Relaxed structures from a DFT study of these cases:
- a single Ir adatom on 4H-SiC(0001), with one H on each top Si atom
- a 2-atom Ir cluster on 4H-SiC(0001), with one H on each top Si atom
- a 3-atom Ir cluster on 4H-SiC(0001), with one H on each top Si atom

They can include metastable forms and reference structures, such as a clean host or a free molecule. Learned potentials proposed many of the starting structures, and made any amorphous part.

A slab (C48H24IrSi48, net moment 1 μB), relaxed in r2SCAN+rVV10 with the first 36 atoms held:
121
Lattice="10.6518 0 0 -5.3259 9.2248 0 0 0 29.3" pbc="T T F"
H 0 0 2
H 5.326 0 2
H 2.663 1.537 2
H 7.989 1.537 2
H 0 3.075 2
H 5.326 3.075 2
H -2.663 4.612 2
H 2.663 4.612 2
H 0 6.15 2
H 5.326 6.15 2
H -2.663 7.687 2
H 2.663 7.687 2
C 0 0 3.098
C 5.326 0 3.098
C 2.663 1.537 3.098
C 7.989 1.537 3.098
C 0 3.075 3.098
C 5.326 3.075 3.098
C -2.663 4.612 3.098
C 2.663 4.612 3.098
C 0 6.15 3.098
C 5.326 6.15 3.098
C -2.663 7.687 3.098
C 2.663 7.687 3.098
Si 3.551 0 3.729
Si 8.876 0 3.729
Si 0.888 1.537 3.729
Si 6.214 1.537 3.729
Si -1.775 3.075 3.729
Si 3.551 3.075 3.729
Si 0.888 4.612 3.729
Si 6.214 4.612 3.729
Si -1.775 6.15 3.729
Si 3.551 6.15 3.729
Si -4.438 7.687 3.729
Si 0.888 7.687 3.729
C 3.552 0 5.619
C 0.888 1.536 5.618
C 6.214 1.537 5.616
C -1.775 3.074 5.616
C 3.547 3.075 5.614
C 0.887 4.612 5.617
C 6.213 4.612 5.616
C 3.55 6.149 5.618
C -1.774 6.151 5.615
C -4.438 7.686 5.617
C 0.888 7.688 5.619
C 3.552 9.221 5.614
Si 2.663 1.537 6.248
Si 7.99 1.531 6.239
Si -0.001 3.073 6.246
Si 5.32 3.073 6.239
Si -2.662 4.614 6.239
Si 2.661 4.611 6.246
Si 0 6.149 6.245
Si 5.326 6.148 6.246
Si -2.663 7.687 6.245
Si 2.663 7.686 6.248
Si 5.326 9.222 6.246
Si 5.327 0.002 6.251
C 5.328 0.003 8.139
C 2.663 1.537 8.134
C 7.991 1.53 8.119
C -0.001 3.073 8.132
C 5.319 3.073 8.119
C -2.663 4.612 8.122
C 2.66 4.611 8.13
C 0 6.149 8.129
C 5.325 6.147 8.132
C -2.663 7.686 8.129
C 2.663 7.687 8.134
C 5.326 9.221 8.13
Si 7.096 3.065 8.723
Si 7.105 0 8.774
Si 4.437 1.541 8.775
Si 9.764 1.533 8.765
Si 1.774 3.074 8.768
Si -0.887 4.611 8.761
Si 4.435 4.609 8.765
Si 1.775 6.149 8.767
Si 7.1 6.15 8.761
Si -0.888 7.687 8.762
Si 4.439 7.685 8.768
Si -3.551 9.224 8.767
C 7.109 3.088 10.56
C -0.886 7.689 10.645
C 1.78 0 10.659
C 7.11 0.005 10.682
C -0.874 1.531 10.663
C 4.438 1.547 10.682
C 1.773 3.078 10.658
C -0.883 4.616 10.665
C 4.426 4.621 10.663
C -3.549 6.155 10.664
C 1.773 6.154 10.659
C 4.443 7.686 10.658
Si 7.986 4.606 11.194
Si 2.658 1.543 11.284
Si 8.007 1.549 11.281
Si 0.002 3.072 11.289
Si 5.327 3.095 11.282
Si 2.654 4.616 11.28
Si 5.323 6.149 11.289
Si 0.001 6.162 11.274
Si -2.653 7.694 11.274
Si 2.671 7.686 11.283
Si -5.318 9.218 11.28
Si 0 9.224 11.289
H 2.641 1.541 12.773
Ir 7.037 2.962 12.843
H 0.014 3.078 12.776
H 7.937 4.528 12.838
H 2.649 4.613 12.77
H -0.007 6.166 12.764
H 5.323 6.163 12.776
H -2.645 7.689 12.764
H 2.678 7.67 12.773
H -0.053 9.133 12.77
H -5.318 9.213 12.77
H 6.278 1.646 13.267
H 7.009 2.915 14.426

A slab (C48H24IrSi48, net moment 1 μB), relaxed in PBEsol with the first 36 atoms held:
121
Lattice="10.6518 0 0 -5.3259 9.2248 0 0 0 29.3" pbc="T T F"
H 0 0 2
H 5.326 0 2
H 2.663 1.537 2
H 7.989 1.537 2
H 0 3.075 2
H 5.326 3.075 2
H -2.663 4.612 2
H 2.663 4.612 2
H 0 6.15 2
H 5.326 6.15 2
H -2.663 7.687 2
H 2.663 7.687 2
C 0 0 3.098
C 5.326 0 3.098
C 2.663 1.537 3.098
C 7.989 1.537 3.098
C 0 3.075 3.098
C 5.326 3.075 3.098
C -2.663 4.612 3.098
C 2.663 4.612 3.098
C 0 6.15 3.098
C 5.326 6.15 3.098
C -2.663 7.687 3.098
C 2.663 7.687 3.098
Si 3.551 0 3.729
Si 8.876 0 3.729
Si 0.888 1.537 3.729
Si 6.214 1.537 3.729
Si -1.775 3.075 3.729
Si 3.551 3.075 3.729
Si 0.888 4.612 3.729
Si 6.214 4.612 3.729
Si -1.775 6.15 3.729
Si 3.551 6.15 3.729
Si -4.438 7.687 3.729
Si 0.888 7.687 3.729
C 3.552 0.001 5.62
C 0.888 1.537 5.619
C 6.214 1.537 5.616
C -1.775 3.074 5.617
C 3.547 3.075 5.615
C 0.887 4.612 5.618
C 6.213 4.612 5.617
C 3.551 6.149 5.619
C -1.774 6.152 5.616
C -4.437 7.686 5.618
C 0.888 7.688 5.62
C 3.553 9.222 5.615
Si 7.991 1.532 6.24
Si 0 3.075 6.248
Si 5.321 3.074 6.24
Si -2.661 4.615 6.241
Si 2.662 4.612 6.248
Si 5.327 6.149 6.248
Si 0.001 6.15 6.248
Si -2.662 7.688 6.248
Si -5.325 9.223 6.248
Si 5.328 0.003 6.253
Si 2.663 1.538 6.25
Si 2.664 7.688 6.251
C 5.329 0.005 8.142
C 2.664 1.539 8.137
C 7.993 1.531 8.12
C -0.001 3.075 8.136
C 5.319 3.075 8.12
C -2.662 4.614 8.126
C 2.661 4.612 8.132
C 5.327 6.149 8.136
C 0.001 6.151 8.133
C -2.662 7.688 8.133
C 2.665 7.688 8.137
C -5.325 9.223 8.133
Si 7.097 3.068 8.725
Si 1.776 0.002 8.771
Si 7.107 0.002 8.777
Si -0.887 1.535 8.768
Si 4.438 1.543 8.777
Si 1.775 3.076 8.773
Si -0.886 4.614 8.767
Si 4.436 4.612 8.767
Si -3.55 6.152 8.767
Si 1.777 6.151 8.771
Si -0.886 7.69 8.767
Si 4.44 7.687 8.773
C 7.108 3.086 10.567
C 1.781 0.002 10.664
C 7.113 0.007 10.686
C -0.873 1.532 10.664
C 4.439 1.55 10.686
C 1.772 3.08 10.664
C -0.882 4.619 10.672
C 4.426 4.622 10.664
C -3.547 6.157 10.672
C 1.775 6.155 10.664
C -0.883 7.694 10.653
C 4.445 7.686 10.664
Si 7.987 4.607 11.204
Si 5.329 0.004 11.295
Si 2.657 1.544 11.29
Si 8.008 1.548 11.28
Si -0.001 3.073 11.296
Si 5.326 3.096 11.28
Si 2.654 4.616 11.286
Si 5.325 6.147 11.296
Si 0.003 6.164 11.282
Si -2.652 7.697 11.282
Si 2.672 7.685 11.29
Si -5.318 9.219 11.286
H 2.641 1.542 12.792
Ir 7.045 2.976 12.837
H 0.006 3.074 12.797
H 2.653 4.614 12.789
H -0.003 6.17 12.785
H 5.322 6.154 12.797
H -2.644 7.694 12.785
H 2.678 7.669 12.792
H -0.043 9.15 12.792
H -5.319 9.217 12.789
H 7.941 4.528 12.877
H 6.277 1.648 13.26
H 7.016 2.919 14.426

A slab (C48H24IrSi48, net moment 1 μB), relaxed in rev-vdW-DF2 with the first 36 atoms held:
121
Lattice="10.6518 0 0 -5.3259 9.2248 0 0 0 29.3" pbc="T T F"
H 0 0 2
H 5.326 0 2
H 2.663 1.537 2
H 7.989 1.537 2
H 0 3.075 2
H 5.326 3.075 2
H -2.663 4.612 2
H 2.663 4.612 2
H 0 6.15 2
H 5.326 6.15 2
H -2.663 7.687 2
H 2.663 7.687 2
C 0 0 3.098
C 5.326 0 3.098
C 2.663 1.537 3.098
C 7.989 1.537 3.098
C 0 3.075 3.098
C 5.326 3.075 3.098
C -2.663 4.612 3.098
C 2.663 4.612 3.098
C 0 6.15 3.098
C 5.326 6.15 3.098
C -2.663 7.687 3.098
C 2.663 7.687 3.098
Si 3.551 0 3.729
Si 8.876 0 3.729
Si 0.888 1.537 3.729
Si 6.214 1.537 3.729
Si -1.775 3.075 3.729
Si 3.551 3.075 3.729
Si 0.888 4.612 3.729
Si 6.214 4.612 3.729
Si -1.775 6.15 3.729
Si 3.551 6.15 3.729
Si -4.438 7.687 3.729
Si 0.888 7.687 3.729
C 3.552 0.001 5.627
C 0.888 1.537 5.626
C 6.214 1.538 5.623
C -1.775 3.074 5.624
C 3.548 3.075 5.622
C 0.887 4.612 5.624
C 6.213 4.612 5.624
C 3.551 6.149 5.626
C -1.774 6.152 5.623
C -4.438 7.687 5.624
C 0.888 7.688 5.627
C 3.552 9.222 5.622
Si 5.328 0.002 6.265
Si 2.663 1.538 6.263
Si 7.991 1.532 6.253
Si 0 3.075 6.26
Si 5.321 3.074 6.253
Si -2.661 4.614 6.254
Si 2.662 4.612 6.261
Si 5.326 6.149 6.26
Si 0.001 6.15 6.259
Si -2.663 7.688 6.259
Si 2.664 7.688 6.263
Si -5.325 9.224 6.261
C 7.992 1.531 8.14
C 5.32 3.075 8.14
C -2.662 4.614 8.144
C 0.001 6.15 8.15
C -2.663 7.688 8.15
C 5.329 0.004 8.159
C 2.664 1.539 8.155
C 0 3.075 8.154
C 2.662 4.612 8.151
C 5.327 6.149 8.154
C 2.664 7.688 8.155
C -5.325 9.223 8.151
Si 7.097 3.067 8.749
Si 1.776 0.002 8.794
Si 7.106 0.002 8.8
Si -0.887 1.535 8.792
Si 4.438 1.542 8.8
Si 1.775 3.076 8.795
Si -0.885 4.613 8.787
Si 4.436 4.612 8.792
Si -3.551 6.152 8.787
Si 1.777 6.151 8.794
Si -0.887 7.689 8.788
Si 4.44 7.687 8.795
C 7.109 3.087 10.599
C 1.78 0.002 10.694
C 7.11 0.005 10.714
C -0.874 1.534 10.697
C 4.439 1.548 10.714
C 1.774 3.079 10.692
C -0.881 4.618 10.698
C 4.429 4.622 10.697
C -3.549 6.158 10.698
C 1.775 6.154 10.694
C -0.885 7.691 10.678
C 4.443 7.688 10.692
Si 7.988 4.609 11.233
Si 5.326 -0.001 11.329
Si 2.659 1.543 11.326
Si 8.007 1.547 11.319
Si 0.002 3.074 11.331
Si 5.326 3.095 11.319
Si 2.656 4.616 11.323
Si 0.002 6.163 11.316
Si 5.325 6.151 11.331
Si -2.652 7.695 11.316
Si 2.671 7.686 11.326
Si -5.319 9.22 11.323
H 2.644 1.542 12.825
H 0.016 3.079 12.828
H 2.654 4.613 12.822
H -0.008 6.167 12.816
H 5.322 6.165 12.828
H -2.644 7.689 12.816
H 2.677 7.673 12.825
H -0.053 9.132 12.819
H -5.32 9.217 12.822
Ir 7.039 2.964 12.903
H 7.949 4.542 12.887
H 6.275 1.641 13.347
H 7.016 2.925 14.498

A slab (C48H24Ir2Si48), relaxed in r2SCAN+rVV10 with the first 36 atoms held:
122
Lattice="10.6518 0 0 -5.3259 9.2248 0 0 0 29.3" pbc="T T F"
H 0 0 2
H 5.326 0 2
H 2.663 1.537 2
H 7.989 1.537 2
H 0 3.075 2
H 5.326 3.075 2
H -2.663 4.612 2
H 2.663 4.612 2
H 0 6.15 2
H 5.326 6.15 2
H -2.663 7.687 2
H 2.663 7.687 2
C 0 0 3.098
C 5.326 0 3.098
C 2.663 1.537 3.098
C 7.989 1.537 3.098
C 0 3.075 3.098
C 5.326 3.075 3.098
C -2.663 4.612 3.098
C 2.663 4.612 3.098
C 0 6.15 3.098
C 5.326 6.15 3.098
C -2.663 7.687 3.098
C 2.663 7.687 3.098
Si 3.551 0 3.729
Si 8.876 0 3.729
Si 0.888 1.537 3.729
Si 6.214 1.537 3.729
Si -1.775 3.075 3.729
Si 3.551 3.075 3.729
Si 0.888 4.612 3.729
Si 6.214 4.612 3.729
Si -1.775 6.15 3.729
Si 3.551 6.15 3.729
Si -4.438 7.687 3.729
Si 0.888 7.687 3.729
C 3.556 0.008 5.614
C 0.893 1.532 5.627
C 6.22 1.542 5.613
C -1.771 3.07 5.611
C 3.548 3.074 5.628
C 0.882 4.61 5.613
C 6.211 4.612 5.611
C 3.54 6.148 5.612
C -1.775 6.152 5.611
C -4.439 7.688 5.611
C 0.887 7.692 5.623
C 3.556 9.219 5.627
Si 5.33 0.014 6.246
Si 7.995 1.535 6.247
Si 0.002 3.07 6.247
Si 5.329 3.074 6.245
Si -2.661 4.608 6.227
Si 2.651 4.614 6.247
Si 0 6.149 6.242
Si 5.315 6.152 6.227
Si -2.662 7.698 6.228
Si 2.668 1.533 6.268
Si 2.662 7.683 6.258
Si -5.318 9.219 6.263
C 5.333 0.026 8.13
C 7.999 1.534 8.129
C 0.001 3.067 8.128
C 5.333 3.08 8.13
C -2.662 4.609 8.095
C 2.64 4.614 8.132
C -0.007 6.149 8.124
C 5.309 6.152 8.094
C -2.658 7.699 8.096
C 2.672 1.53 8.175
C 2.659 7.679 8.156
C -5.311 9.213 8.163
Si -0.899 4.604 8.749
Si 4.422 4.614 8.723
Si 7.096 6.157 8.677
Si -0.885 7.706 8.718
Si 7.106 0.004 8.772
Si -0.88 1.53 8.776
Si 4.455 1.562 8.809
Si 1.77 3.069 8.781
Si 7.118 3.08 8.756
Si 1.75 6.149 8.795
Si 4.44 7.676 8.787
Si -3.531 9.202 8.82
C 7.072 6.172 10.503
C 7.146 3.086 10.643
C -0.915 4.591 10.632
C 4.395 4.62 10.589
C -0.871 7.737 10.574
C 7.111 0.003 10.662
C -0.871 1.519 10.669
C 1.766 3.062 10.675
C 1.713 6.148 10.736
C 4.439 7.658 10.705
C 4.477 1.602 10.757
C -3.506 9.176 10.771
Si 5.358 6.084 11.209
Si -0.136 6.168 11.245
Si 5.34 0.011 11.276
Si 2.675 1.543 11.335
Si 8.002 1.541 11.272
Si -0.016 3.078 11.271
Si 5.402 3.209 11.278
Si 2.645 4.604 11.277
Si -2.718 4.716 11.33
Si -2.59 7.547 11.301
Si 2.65 7.687 11.306
Si -5.315 9.204 11.318
H 7.998 1.519 12.761
H 2.654 1.596 12.825
H -0.026 3.102 12.766
H 2.718 4.577 12.767
H 5.177 6.021 12.836
H 2.65 7.718 12.797
H 0.009 9.141 12.766
H 5.283 9.223 12.809
H -0.232 6.359 12.921
H 5.286 3.364 13.003
Ir -1.96 6.165 13.096
Ir 6.349 4.708 13.159
H 7.317 3.599 13.77
H -3.519 6.166 13.808

A slab (C48H24Ir2Si48), relaxed in PBEsol with the first 36 atoms held:
122
Lattice="10.6518 0 0 -5.3259 9.2248 0 0 0 29.3" pbc="T T F"
H 0 0 2
H 5.326 0 2
H 2.663 1.537 2
H 7.989 1.537 2
H 0 3.075 2
H 5.326 3.075 2
H -2.663 4.612 2
H 2.663 4.612 2
H 0 6.15 2
H 5.326 6.15 2
H -2.663 7.687 2
H 2.663 7.687 2
C 0 0 3.098
C 5.326 0 3.098
C 2.663 1.537 3.098
C 7.989 1.537 3.098
C 0 3.075 3.098
C 5.326 3.075 3.098
C -2.663 4.612 3.098
C 2.663 4.612 3.098
C 0 6.15 3.098
C 5.326 6.15 3.098
C -2.663 7.687 3.098
C 2.663 7.687 3.098
Si 3.551 0 3.729
Si 8.876 0 3.729
Si 0.888 1.537 3.729
Si 6.214 1.537 3.729
Si -1.775 3.075 3.729
Si 3.551 3.075 3.729
Si 0.888 4.612 3.729
Si 6.214 4.612 3.729
Si -1.775 6.15 3.729
Si 3.551 6.15 3.729
Si -4.438 7.687 3.729
Si 0.888 7.687 3.729
C 3.557 0.008 5.614
C 0.894 1.531 5.628
C 6.22 1.542 5.613
C -1.771 3.069 5.611
C 3.547 3.074 5.629
C 0.882 4.609 5.613
C 6.21 4.612 5.612
C 3.539 6.148 5.613
C -1.775 6.153 5.612
C -4.439 7.688 5.611
C 0.888 7.692 5.625
C 3.556 9.218 5.629
Si 5.33 0.015 6.248
Si 7.995 1.534 6.248
Si 0.002 3.069 6.247
Si 5.328 3.073 6.247
Si -2.661 4.607 6.226
Si 2.649 4.614 6.249
Si 0 6.149 6.243
Si 5.314 6.152 6.226
Si -2.662 7.698 6.228
Si 2.668 1.532 6.273
Si 2.662 7.682 6.264
Si -5.318 9.218 6.267
C 5.333 0.028 8.134
C 7.999 1.533 8.13
C 0.001 3.065 8.129
C 5.333 3.079 8.133
C -2.661 4.608 8.095
C 2.637 4.615 8.136
C -0.007 6.149 8.126
C 5.307 6.152 8.094
C -2.658 7.701 8.096
C 2.673 1.528 8.182
C 2.66 7.677 8.163
C -5.311 9.211 8.169
Si -0.899 4.604 8.748
Si 4.421 4.615 8.723
Si 7.095 6.156 8.671
Si -0.885 7.706 8.718
Si 7.106 0.003 8.777
Si -0.88 1.529 8.779
Si 4.456 1.563 8.82
Si 1.769 3.068 8.784
Si 7.118 3.079 8.756
Si 1.748 6.148 8.806
Si 4.441 7.673 8.797
Si -3.531 9.2 8.828
C 7.072 6.171 10.5
C 7.149 3.087 10.644
C -0.916 4.587 10.632
C 4.389 4.622 10.588
C -0.872 7.741 10.575
C 7.113 0.003 10.668
C -0.871 1.517 10.671
C 1.765 3.06 10.677
C 4.441 7.653 10.716
C 4.48 1.607 10.771
C 1.706 6.148 10.75
C -3.505 9.173 10.781
Si 5.361 6.078 11.221
Si 5.341 0.01 11.284
Si 2.675 1.545 11.342
Si 8.002 1.542 11.277
Si -0.015 3.075 11.275
Si 5.404 3.219 11.288
Si 2.644 4.602 11.283
Si -2.713 4.712 11.32
Si -0.146 6.168 11.258
Si -2.59 7.544 11.299
Si 2.65 7.686 11.315
Si 5.335 9.204 11.324
H 10.601 0.007 12.826
H 7.998 1.531 12.78
H 2.646 1.604 12.843
H -0.025 3.098 12.781
H 2.728 4.566 12.785
H 2.651 7.726 12.818
H 0.011 9.125 12.785
H 5.139 6 12.879
H -0.24 6.374 12.964
H 5.277 3.386 13.051
Ir 6.342 4.723 13.142
Ir -1.958 6.153 13.086
H 7.338 3.602 13.716
H -3.535 6.198 13.769

A slab (C48H24Ir2Si48), relaxed in rev-vdW-DF2 with the first 36 atoms held:
122
Lattice="10.6518 0 0 -5.3259 9.2248 0 0 0 29.3" pbc="T T F"
H 0 0 2
H 5.326 0 2
H 2.663 1.537 2
H 7.989 1.537 2
H 0 3.075 2
H 5.326 3.075 2
H -2.663 4.612 2
H 2.663 4.612 2
H 0 6.15 2
H 5.326 6.15 2
H -2.663 7.687 2
H 2.663 7.687 2
C 0 0 3.098
C 5.326 0 3.098
C 2.663 1.537 3.098
C 7.989 1.537 3.098
C 0 3.075 3.098
C 5.326 3.075 3.098
C -2.663 4.612 3.098
C 2.663 4.612 3.098
C 0 6.15 3.098
C 5.326 6.15 3.098
C -2.663 7.687 3.098
C 2.663 7.687 3.098
Si 3.551 0 3.729
Si 8.876 0 3.729
Si 0.888 1.537 3.729
Si 6.214 1.537 3.729
Si -1.775 3.075 3.729
Si 3.551 3.075 3.729
Si 0.888 4.612 3.729
Si 6.214 4.612 3.729
Si -1.775 6.15 3.729
Si 3.551 6.15 3.729
Si -4.438 7.687 3.729
Si 0.888 7.687 3.729
C 3.556 0.008 5.621
C 0.893 1.532 5.634
C 6.22 1.542 5.621
C -1.771 3.07 5.619
C 3.548 3.074 5.635
C 0.882 4.61 5.62
C 6.211 4.612 5.619
C 3.54 6.148 5.62
C -1.775 6.152 5.619
C -4.439 7.688 5.619
C 0.888 7.692 5.631
C 3.556 9.219 5.634
Si -2.661 4.608 6.241
Si 5.315 6.152 6.24
Si -2.662 7.698 6.242
Si 5.33 0.014 6.26
Si 2.667 1.533 6.283
Si 7.995 1.535 6.261
Si 0.001 3.07 6.261
Si 5.328 3.074 6.259
Si 2.651 4.614 6.261
Si 0 6.149 6.256
Si 2.662 7.683 6.273
Si -5.319 9.22 6.277
C 7.999 1.533 8.149
C 0.001 3.066 8.149
C -2.662 4.608 8.116
C -0.006 6.149 8.144
C 5.308 6.152 8.115
C -2.658 7.699 8.117
C 5.332 0.026 8.151
C 2.672 1.529 8.196
C 5.333 3.079 8.151
C 2.64 4.614 8.153
C 2.659 7.679 8.177
C -5.311 9.213 8.184
Si 4.422 4.614 8.749
Si 7.096 6.156 8.702
Si -0.885 7.706 8.745
Si 7.106 0.003 8.799
Si -0.88 1.53 8.803
Si 4.454 1.562 8.836
Si 1.769 3.069 8.807
Si 7.117 3.079 8.781
Si -0.899 4.604 8.774
Si 1.751 6.148 8.822
Si 4.44 7.676 8.814
Si -3.532 9.202 8.847
C 7.073 6.169 10.536
C 4.394 4.621 10.622
C -0.872 7.737 10.608
C 7.111 0.003 10.697
C -0.872 1.519 10.703
C 1.766 3.062 10.708
C 7.146 3.085 10.677
C -0.915 4.591 10.665
C 4.439 7.66 10.739
C 4.475 1.601 10.791
C 1.715 6.149 10.77
C -3.508 9.177 10.807
Si 5.34 0.011 11.319
Si 8.001 1.541 11.314
Si -0.016 3.078 11.314
Si 5.399 3.207 11.319
Si 2.644 4.604 11.319
Si 5.357 6.086 11.251
Si -0.132 6.168 11.286
Si -2.593 7.549 11.339
Si 2.651 7.687 11.348
Si 2.675 1.543 11.377
Si -2.715 4.712 11.367
Si 5.336 9.204 11.361
H 7.999 1.519 12.813
H -0.024 3.101 12.817
H 2.715 4.577 12.819
H 2.651 7.718 12.849
H 0.01 9.143 12.818
H 2.653 1.596 12.877
H 5.163 6.029 12.888
H 5.281 9.224 12.861
H -0.215 6.367 12.973
H 5.27 3.355 13.06
Ir -1.954 6.165 13.148
Ir 6.344 4.705 13.211
H 7.315 3.582 13.823
H -3.522 6.174 13.871

A slab (C48H24Ir3Si48, net moment 1 μB), relaxed in r2SCAN+rVV10 with the first 36 atoms held:
123
Lattice="10.6518 0 0 -5.3259 9.2248 0 0 0 29.3" pbc="T T F"
H 0 0 2
H 5.326 0 2
H 2.663 1.537 2
H 7.989 1.537 2
H 0 3.075 2
H 5.326 3.075 2
H -2.663 4.612 2
H 2.663 4.612 2
H 0 6.15 2
H 5.326 6.15 2
H -2.663 7.687 2
H 2.663 7.687 2
C 0 0 3.098
C 5.326 0 3.098
C 2.663 1.537 3.098
C 7.989 1.537 3.098
C 0 3.075 3.098
C 5.326 3.075 3.098
C -2.663 4.612 3.098
C 2.663 4.612 3.098
C 0 6.15 3.098
C 5.326 6.15 3.098
C -2.663 7.687 3.098
C 2.663 7.687 3.098
Si 3.551 0 3.729
Si 8.876 0 3.729
Si 0.888 1.537 3.729
Si 6.214 1.537 3.729
Si -1.775 3.075 3.729
Si 3.551 3.075 3.729
Si 0.888 4.612 3.729
Si 6.214 4.612 3.729
Si -1.775 6.15 3.729
Si 3.551 6.15 3.729
Si -4.438 7.687 3.729
Si 0.888 7.687 3.729
C 8.879 0.005 5.614
C 0.891 1.542 5.619
C 6.216 1.533 5.62
C -1.776 3.076 5.622
C 3.554 3.07 5.613
C 0.883 4.612 5.614
C 6.217 4.609 5.616
C -1.78 6.149 5.621
C 3.552 6.15 5.609
C -4.435 7.691 5.616
C 0.883 7.688 5.615
C -1.775 9.223 5.621
Si 0.004 0.006 6.244
Si 5.33 3.069 6.245
Si 2.662 4.608 6.227
Si -0.006 6.15 6.244
Si 5.331 6.15 6.232
Si 2.662 7.692 6.228
Si 2.667 1.535 6.251
Si 7.991 1.539 6.254
Si -0.003 3.076 6.252
Si 7.988 4.612 6.258
Si -2.663 7.687 6.257
Si -0.002 9.223 6.254
C 0.004 0.005 8.127
C 5.322 0 8.146
C 2.667 1.533 8.14
C 7.99 1.542 8.145
C -0.005 3.075 8.142
C 5.33 3.071 8.128
C 2.661 4.604 8.095
C -0.005 6.15 8.127
C 5.333 6.15 8.104
C 2.661 7.695 8.097
C -2.663 4.613 8.154
C -2.662 7.686 8.152
Si 4.435 4.618 8.715
Si 1.785 6.15 8.709
Si 4.434 7.682 8.715
Si 7.1 0.002 8.765
Si 4.44 1.543 8.787
Si 9.765 1.534 8.783
Si 1.774 3.07 8.759
Si 7.096 3.076 8.79
Si -0.883 4.616 8.787
Si 7.096 6.15 8.784
Si -0.884 7.684 8.789
Si -3.552 9.224 8.782
C 4.411 4.622 10.547
C 1.757 6.149 10.539
C 4.42 7.675 10.55
C 1.758 3.045 10.648
C 7.086 0.022 10.66
C 4.436 1.544 10.701
C 9.762 1.531 10.698
C 7.088 3.08 10.702
C -0.882 4.616 10.699
C -3.548 6.15 10.691
C -0.884 7.683 10.703
C -3.558 9.22 10.691
Si 2.635 4.571 11.215
Si 2.639 7.718 11.231
Si 5.304 9.182 11.247
Si 5.328 0.004 11.317
Si 2.655 1.538 11.31
Si 7.98 1.536 11.315
Si 0.005 3.07 11.312
Si 5.292 3.126 11.271
Si -2.664 4.616 11.323
Si 0.051 6.149 11.254
Si 5.332 6.152 11.285
Si -2.667 7.684 11.322
H 5.342 0.016 12.803
H 2.631 1.545 12.798
H 7.966 1.532 12.803
H 0.023 3.058 12.799
H -2.612 4.621 12.806
Ir 2.069 6.134 12.833
H -2.644 7.687 12.808
Ir 4.433 7.716 12.849
Ir 4.471 4.641 12.854
H 0.265 6.146 12.916
H -5.121 8.912 13.156
H 5.794 3.838 13.309
H 4.509 4.707 14.434
H 2.265 6.119 14.397
H 4.44 7.711 14.434

A slab (C48H24Ir3Si48, net moment 1 μB), relaxed in PBEsol with the first 36 atoms held:
123
Lattice="10.6518 0 0 -5.3259 9.2248 0 0 0 29.3" pbc="T T F"
H 0 0 2
H 5.326 0 2
H 2.663 1.537 2
H 7.989 1.537 2
H 0 3.075 2
H 5.326 3.075 2
H -2.663 4.612 2
H 2.663 4.612 2
H 0 6.15 2
H 5.326 6.15 2
H -2.663 7.687 2
H 2.663 7.687 2
C 0 0 3.098
C 5.326 0 3.098
C 2.663 1.537 3.098
C 7.989 1.537 3.098
C 0 3.075 3.098
C 5.326 3.075 3.098
C -2.663 4.612 3.098
C 2.663 4.612 3.098
C 0 6.15 3.098
C 5.326 6.15 3.098
C -2.663 7.687 3.098
C 2.663 7.687 3.098
Si 3.551 0 3.729
Si 8.876 0 3.729
Si 0.888 1.537 3.729
Si 6.214 1.537 3.729
Si -1.775 3.075 3.729
Si 3.551 3.075 3.729
Si 0.888 4.612 3.729
Si 6.214 4.612 3.729
Si -1.775 6.15 3.729
Si 3.551 6.15 3.729
Si -4.438 7.687 3.729
Si 0.888 7.687 3.729
C 8.88 0.006 5.615
C 0.892 1.543 5.62
C 6.217 1.532 5.621
C -1.776 3.076 5.622
C 3.555 3.069 5.613
C 0.883 4.612 5.614
C 6.217 4.608 5.617
C -1.781 6.149 5.622
C 3.552 6.15 5.61
C -4.434 7.692 5.616
C 0.883 7.688 5.616
C -1.774 9.222 5.622
Si 0.004 0.007 6.245
Si 5.331 3.068 6.247
Si 2.662 4.607 6.225
Si -0.007 6.15 6.245
Si 5.332 6.151 6.232
Si 2.663 7.693 6.228
Si 2.668 1.534 6.253
Si 7.991 1.539 6.258
Si -0.003 3.076 6.254
Si 7.989 4.61 6.261
Si -2.662 7.688 6.259
Si -0.002 9.223 6.258
C 0.005 0.006 8.13
C 2.669 1.531 8.143
C -0.006 3.075 8.144
C 5.331 3.069 8.131
C 2.661 4.602 8.094
C -0.005 6.15 8.129
C 5.335 6.151 8.105
C 2.662 7.696 8.099
C 5.323 0 8.153
C 7.99 1.542 8.152
C -2.661 4.61 8.159
C -2.659 7.687 8.154
Si 4.436 4.617 8.711
Si 1.786 6.148 8.705
Si 4.436 7.683 8.714
Si 7.101 0.001 8.772
Si -0.887 1.534 8.789
Si 4.441 1.544 8.796
Si 1.774 3.067 8.756
Si 7.094 3.076 8.801
Si -0.881 4.617 8.794
Si 7.1 6.15 8.782
Si -0.882 7.683 8.797
Si -3.551 9.223 8.787
C 4.416 4.616 10.545
C 1.767 6.145 10.537
C 1.756 3.036 10.643
C 4.424 7.673 10.556
C 7.089 0.018 10.671
C 4.437 1.543 10.71
C 9.762 1.531 10.703
C 7.085 3.079 10.717
C -0.879 4.617 10.709
C -3.539 6.149 10.686
C -0.882 7.68 10.713
C -3.557 9.218 10.698
Si 2.635 4.561 11.199
Si 2.64 7.71 11.233
Si 5.329 0.002 11.328
Si 2.656 1.537 11.317
Si 7.983 1.535 11.326
Si 0.008 3.07 11.318
Si 5.286 3.13 11.298
Si -2.663 4.614 11.331
Si 0.062 6.149 11.266
Si 5.342 6.151 11.257
Si -2.666 7.684 11.327
Si 5.304 9.184 11.253
H 5.343 0.011 12.827
H 7.977 1.527 12.826
H 2.628 1.555 12.817
H 0.036 3.058 12.817
H -2.619 4.627 12.828
Ir 4.448 4.711 12.846
Ir 2.017 6.112 12.823
H -2.655 7.684 12.827
Ir 4.421 7.697 12.85
H 0.275 6.17 13.003
H 5.364 9.012 13.2
H 5.829 4.035 13.35
H 4.476 4.836 14.428
H 2.184 6.087 14.401
H 4.401 7.676 14.441
